Relaxed structures: F-43m BN(111)B on C2/c ZnSiO3(100)

8 cells of BN(111)B on 1 of ZnSiO3(100), with [10-1] along [001]; the film is strained by +3.5% and +3.0% in the plane and −0.4% along its normal. The learned potential PET-MAD placed the film on the substrate, for up to three pairs of terminations. DFT then relaxed up to 6 Å on each side of the interface, with the rest of the substrate held and the rest of the film rigid, and the same atoms of each slab alone.

The interface (72 B, 72 N, 48 O, 16 Si and 16 Zn atoms), relaxed in r2SCAN+rVV10:
224
Lattice="5.2836 0 0 0 9.1084 0 0 0 50.4" pbc="T T F"
Zn 5.172 0.915 7.411
O 0.855 2.437 7.742
Zn 0.038 6.565 7.743
O 3.457 6.562 7.703
O 3.376 0.818 7.887
O 0.697 8.326 7.942
O 4.047 4.088 8.029
O 1.326 5.003 7.989
Si 2.955 5.248 8.442
Si 0.297 3.71 8.47
Si 3.31 0.793 9.467
Si 0.705 8.4 9.582
O 4.833 0.364 10.035
O 2.199 8.814 10.047
O 0.362 3.775 10.107
O 2.956 5.303 10.083
O 0.28 6.927 10.139
O 2.929 2.171 10.231
Zn 1.35 2.385 11.24
Zn 3.999 3.555 11.243
Zn 3.976 6.663 11.212
Zn 1.368 5.464 11.281
O 5.099 2.204 12.358
O 2.351 3.783 12.375
O 4.993 5.326 12.375
O 2.457 6.904 12.358
O 3.324 0.255 12.546
O 0.682 8.853 12.546
Si 4.79 0.774 13.038
Si 2.149 8.335 13.038
Si 2.346 3.781 14.006
Si 4.987 5.328 14.006
O 3.812 4.299 14.499
O 1.171 4.809 14.499
O 4.785 0.771 14.67
O 2.037 2.35 14.686
O 4.679 6.758 14.686
O 2.143 8.337 14.67
Zn 3.119 0.946 15.789
Zn 0.477 2.155 15.789
Zn 3.119 6.954 15.789
Zn 0.477 8.162 15.789
O 1.452 0.771 16.909
O 4.2 2.35 16.892
O 1.559 6.758 16.892
O 4.094 8.337 16.909
O 2.425 4.299 17.079
O 5.067 4.809 17.079
Si 3.892 3.781 17.572
Si 1.25 5.328 17.572
Si 1.447 0.774 18.54
Si 4.089 8.335 18.54
O 2.913 0.255 19.033
O 0.272 8.853 19.033
O 1.149 2.225 19.157
O 3.887 3.792 19.198
O 1.239 5.362 19.214
O 3.777 6.927 19.264
Zn 4.88 2.393 20.255
Zn 2.236 3.595 20.286
Zn 4.889 5.55 20.354
Zn 2.223 6.72 20.4
O 1.515 0.284 21.423
O 3.353 2.184 21.376
O 0.615 3.656 21.409
O 3.252 5.343 21.459
O 0.67 6.959 21.537
O 4.112 8.817 21.822
Si 2.919 0.808 22.07
Si 0.396 8.432 22.145
Si 0.648 3.508 23.042
Si 3.25 5.106 23.069
O 2.102 4.036 23.456
O 4.638 4.376 23.502
O 0.449 2.003 23.647
O 2.638 0.94 23.693
O 0.589 8.744 23.743
O 2.938 6.447 23.918
B 1.238 0.884 24.359
Zn 3.823 2.506 24.706
Zn 4.104 8.391 24.733
B 2.667 6.229 25.362
N 1.295 0.891 25.961
N 1.412 5.531 26.108
N 3.948 0.88 26.183
N 2.644 3.174 26.217
N 5.235 3.196 26.176
N 3.851 5.514 26.185
N 2.643 7.647 26.155
N 5.226 7.722 26.263
B 5.238 4.688 26.531
B 2.624 0.172 26.605
B 1.29 2.473 26.589
B 5.248 0.133 26.674
B 2.622 4.656 26.725
B 1.24 6.985 26.705
B 3.952 2.454 26.788
B 3.982 6.972 26.801
N 2.599 0.15 28.203
N 5.277 0.163 28.242
N 1.29 2.414 28.221
N 5.263 4.725 28.199
N 3.946 2.421 28.294
N 2.611 4.7 28.27
N 1.294 6.986 28.261
N 3.937 6.981 28.306
B 1.291 3.945 28.742
B 2.605 1.672 28.753
B 5.271 1.667 28.767
B 3.939 3.954 28.764
B 2.611 6.222 28.78
B 5.265 6.215 28.77
B 1.296 8.503 28.757
B 3.938 8.505 28.76
N 2.618 1.669 30.323
N 5.259 1.669 30.323
N 1.297 3.947 30.323
N 3.938 3.947 30.323
N 2.618 6.224 30.323
N 5.259 6.224 30.323
N 1.297 8.501 30.323
N 3.938 8.501 30.323
B 1.295 0.91 30.841
B 3.937 0.91 30.841
B 2.616 3.187 30.841
B 5.258 3.187 30.841
B 1.295 5.464 30.841
B 3.937 5.464 30.841
B 2.616 7.741 30.841
B 5.258 7.741 30.841
N 1.297 0.91 32.399
N 3.938 0.91 32.399
N 2.618 3.187 32.399
N 5.259 3.187 32.399
N 1.297 5.465 32.399
N 3.938 5.465 32.399
N 2.618 7.742 32.399
N 5.259 7.742 32.399
B 2.616 0.151 32.917
B 5.258 0.151 32.917
B 1.295 2.428 32.917
B 3.937 2.428 32.917
B 2.616 4.705 32.917
B 5.258 4.705 32.917
B 1.295 6.982 32.917
B 3.937 6.982 32.917
N 2.618 0.151 34.474
N 5.259 0.151 34.474
N 1.297 2.429 34.474
N 3.938 2.429 34.474
N 2.618 4.706 34.474
N 5.259 4.706 34.474
N 1.297 6.983 34.474
N 3.938 6.983 34.474
B 2.616 1.669 34.993
B 5.258 1.669 34.993
B 1.295 3.946 34.993
B 3.937 3.946 34.993
B 2.616 6.223 34.993
B 5.258 6.223 34.993
B 1.295 8.5 34.993
B 3.937 8.5 34.993
N 2.618 1.669 36.55
N 5.259 1.669 36.55
N 1.297 3.947 36.55
N 3.938 3.947 36.55
N 2.618 6.224 36.55
N 5.259 6.224 36.55
N 1.297 8.501 36.55
N 3.938 8.501 36.55
B 1.295 0.91 37.068
B 3.937 0.91 37.068
B 2.616 3.187 37.068
B 5.258 3.187 37.068
B 1.295 5.464 37.068
B 3.937 5.464 37.068
B 2.616 7.741 37.068
B 5.258 7.741 37.068
N 1.297 0.91 38.626
N 3.938 0.91 38.626
N 2.618 3.187 38.626
N 5.259 3.187 38.626
N 1.297 5.465 38.626
N 3.938 5.465 38.626
N 2.618 7.742 38.626
N 5.259 7.742 38.626
B 2.616 0.151 39.144
B 5.258 0.151 39.144
B 1.295 2.428 39.144
B 3.937 2.428 39.144
B 2.616 4.705 39.144
B 5.258 4.705 39.144
B 1.295 6.982 39.144
B 3.937 6.982 39.144
N 2.617 0.153 40.715
N 5.26 0.153 40.678
N 1.297 2.429 40.714
N 3.939 2.43 40.715
N 2.618 4.707 40.678
N 5.259 4.707 40.715
N 1.297 6.984 40.715
N 3.939 6.984 40.714
B 2.617 1.67 41.165
B 5.259 1.681 41.242
B 1.287 3.942 41.241
B 3.947 3.943 41.241
B 2.617 6.236 41.242
B 5.259 6.224 41.165
B 1.305 8.497 41.241
B 3.929 8.496 41.241
N 5.258 1.587 42.807
N 2.616 1.67 42.834
N 1.371 3.988 42.804
N 3.863 3.988 42.809
N 2.616 6.141 42.807
N 5.258 6.224 42.834
N 1.222 8.543 42.809
N 4.013 8.542 42.804
B 1.222 0.872 42.976
B 4.007 0.87 42.977
B 2.617 3.27 42.975
B 1.365 5.424 42.977
B 3.864 5.426 42.976
B 5.259 7.825 42.975

The strained slab of F-43m BN(111)B alone (72 B and 72 N atoms), relaxed in r2SCAN+rVV10:
144
Lattice="5.2836 0 0 0 9.1084 0 0 0 30.72" pbc="T T F"
B 5.277 1.668 6.724
B 2.636 6.222 6.719
N 1.233 0.955 7.199
N 4.038 0.956 7.201
N 5.278 3.095 7.197
N 1.396 5.508 7.192
N 3.877 5.511 7.194
N 2.636 7.648 7.193
N 2.635 3.187 7.325
N 5.278 7.735 7.327
B 2.635 0.144 7.539
B 5.278 4.7 7.542
B 5.278 0.036 7.806
B 1.414 2.48 7.805
B 3.857 2.482 7.804
B 2.637 4.595 7.807
B 1.218 7.032 7.806
B 4.054 7.034 7.807
N 2.637 0.153 9.232
N 5.277 4.703 9.235
N 5.279 0.154 9.345
N 1.313 2.427 9.345
N 3.959 2.424 9.343
N 2.638 4.708 9.346
N 1.317 6.982 9.346
N 3.956 6.981 9.348
B 2.636 1.664 9.827
B 5.278 1.669 9.843
B 1.313 3.949 9.826
B 3.96 3.946 9.826
B 2.636 6.224 9.842
B 5.279 6.217 9.826
B 1.32 8.504 9.826
B 3.953 8.503 9.826
N 2.637 1.67 11.391
N 5.279 1.67 11.391
N 1.316 3.947 11.391
N 3.958 3.947 11.391
N 2.637 6.224 11.391
N 5.279 6.224 11.391
N 1.316 8.501 11.391
N 3.958 8.501 11.391
B 1.315 0.911 11.909
B 3.956 0.911 11.909
B 2.635 3.188 11.909
B 5.277 3.188 11.909
B 1.315 5.465 11.909
B 3.956 5.465 11.909
B 2.635 7.742 11.909
B 5.277 7.742 11.909
N 1.316 0.911 13.467
N 3.958 0.911 13.467
N 2.637 3.188 13.467
N 5.279 3.188 13.467
N 1.316 5.465 13.467
N 3.958 5.465 13.467
N 2.637 7.742 13.467
N 5.279 7.742 13.467
B 2.635 0.151 13.985
B 5.277 0.151 13.985
B 1.315 2.429 13.985
B 3.956 2.429 13.985
B 2.635 4.706 13.985
B 5.277 4.706 13.985
B 1.315 6.983 13.985
B 3.956 6.983 13.985
N 2.637 0.152 15.543
N 5.279 0.152 15.543
N 1.316 2.429 15.543
N 3.958 2.429 15.543
N 2.637 4.706 15.543
N 5.279 4.706 15.543
N 1.316 6.983 15.543
N 3.958 6.983 15.543
B 2.635 1.67 16.061
B 5.277 1.67 16.061
B 1.315 3.947 16.061
B 3.956 3.947 16.061
B 2.635 6.224 16.061
B 5.277 6.224 16.061
B 1.315 8.501 16.061
B 3.956 8.501 16.061
N 2.637 1.67 17.619
N 5.279 1.67 17.619
N 1.316 3.947 17.619
N 3.958 3.947 17.619
N 2.637 6.224 17.619
N 5.279 6.224 17.619
N 1.316 8.501 17.619
N 3.958 8.501 17.619
B 1.315 0.911 18.137
B 3.956 0.911 18.137
B 2.635 3.188 18.137
B 5.277 3.188 18.137
B 1.315 5.465 18.137
B 3.956 5.465 18.137
B 2.635 7.742 18.137
B 5.277 7.742 18.137
N 1.316 0.911 19.695
N 3.958 0.911 19.695
N 2.637 3.188 19.695
N 5.279 3.188 19.695
N 1.316 5.465 19.695
N 3.958 5.465 19.695
N 2.637 7.742 19.695
N 5.279 7.742 19.695
B 2.635 0.151 20.213
B 5.277 0.151 20.213
B 1.315 2.429 20.213
B 3.956 2.429 20.213
B 2.635 4.706 20.213
B 5.277 4.706 20.213
B 1.315 6.983 20.213
B 3.956 6.983 20.213
N 5.28 0.154 21.746
N 2.638 4.708 21.746
N 2.637 0.153 21.783
N 1.316 2.43 21.782
N 3.958 2.431 21.784
N 5.279 4.707 21.783
N 1.316 6.985 21.784
N 3.958 6.984 21.782
B 2.636 1.67 22.234
B 5.278 6.224 22.234
B 5.279 1.682 22.31
B 1.306 3.942 22.31
B 3.966 3.943 22.31
B 2.637 6.236 22.31
B 1.325 8.497 22.31
B 3.948 8.497 22.31
N 5.277 1.587 23.875
N 2.635 1.67 23.902
N 1.39 3.988 23.872
N 3.883 3.989 23.877
N 2.636 6.142 23.875
N 5.277 6.225 23.902
N 1.241 8.543 23.877
N 4.032 8.542 23.872
B 1.241 0.872 24.045
B 4.027 0.87 24.046
B 2.637 3.271 24.044
B 1.385 5.424 24.046
B 3.883 5.426 24.045
B 5.278 7.825 24.044
